Relaxed crystal structures

Na2S (Pnma), relaxed in r2SCAN:
{"group": "Pnma", "cell": {"a": 7.099, "b": 4.288, "c": 8.328}, "sites": [["S", "4c", 0.2537, 0.25, 0.1134], ["Na", "4c", 0.1455, 0.25, 0.4278], ["Na", "4c", 0.0239, 0.25, 0.831]]}

Na2S (P63/mmc), relaxed in r2SCAN:
{"group": "P6_3/mmc", "cell": {"a": 4.629, "c": 6.496}, "sites": [["S", "2c", "1/3", "2/3", 0.25], ["Na", "2a", 0, 0, 0], ["Na", "2d", "1/3", "2/3", 0.75]]}

Na2S (P42/mnm), relaxed in r2SCAN:
{"group": "P4_2/mnm", "cell": {"a": 6.102, "c": 4.397}, "sites": [["S", "2a", 0, 0, 0], ["Na", "4f", 0.3122, 0.3122, 0]]}

Na2S (P3m1), relaxed in r2SCAN:
{"group": "P3m1", "cell": {"a": 4.563, "c": 18.87}, "sites": [["S", "1a", 0, 0, 0], ["S", "1b", "1/3", "2/3", 0.1977], ["S", "1a", 0, 0, 0.3971], ["S", "1c", "2/3", "1/3", 0.5997], ["S", "1b", "1/3", "2/3", 0.8], ["Na", "1c", "2/3", "1/3", 0.0503], ["Na", "1a", 0, 0, 0.1503], ["Na", "1c", "2/3", "1/3", 0.2519], ["Na", "1b", "1/3", "2/3", 0.3484], ["Na", "1c", "2/3", "1/3", 0.4512], ["Na", "1a", 0, 0, 0.5487], ["Na", "1b", "1/3", "2/3", 0.6504], ["Na", "1c", "2/3", "1/3", 0.7498], ["Na", "1a", 0, 0, 0.8506], ["Na", "1b", "1/3", "2/3", 0.9505]]}

Na2S (Pmm2), relaxed in r2SCAN:
{"group": "Pmm2", "cell": {"a": 4.488, "b": 14.303, "c": 6.705}, "sites": [["S", "1a", 0, 0, 0.02], ["Na", "1c", 0.5, 0, 0.2451], ["S", "2h", 0.5, 0.1699, 0.4793], ["Na", "2g", 0, 0.1658, 0.2219], ["Na", "2g", 0, 0.1131, 0.6988], ["S", "2g", 0, 0.3574, 0.0128], ["Na", "2h", 0.5, 0.33, 0.2811], ["Na", "2h", 0.5, 0.302, 0.7657], ["S", "1d", 0.5, 0.5, 0.514], ["Na", "1b", 0, 0.5, 0.2894], ["Na", "1b", 0, 0.5, 0.7277], ["Na", "1d", 0.5, 0.5, -0.0137]]}

Na2S (Pmm2), relaxed in r2SCAN:
{"group": "Pmm2", "cell": {"a": 4.516, "b": 4.653, "c": 19.822}, "sites": [["Na", "1b", 0, 0.5, 0], ["S", "1a", 0, 0, 0.0856], ["Na", "1b", 0, 0.5, 0.1504], ["Na", "1c", 0.5, 0, 0.0117], ["S", "1d", 0.5, 0.5, 0.263], ["Na", "1a", 0, 0, 0.2263], ["Na", "1b", 0, 0.5, 0.3489], ["Na", "1c", 0.5, 0, 0.3462], ["S", "1a", 0, 0, 0.4266], ["Na", "1b", 0, 0.5, 0.5103], ["Na", "1c", 0.5, 0, 0.5116], ["S", "1d", 0.5, 0.5, 0.5914], ["Na", "1b", 0, 0.5, 0.6762], ["Na", "1c", 0.5, 0, 0.6753], ["S", "1a", 0, 0, 0.7561], ["Na", "1b", 0, 0.5, 0.8382], ["Na", "1c", 0.5, 0, 0.8427], ["S", "1d", 0.5, 0.5, 0.9206]]}
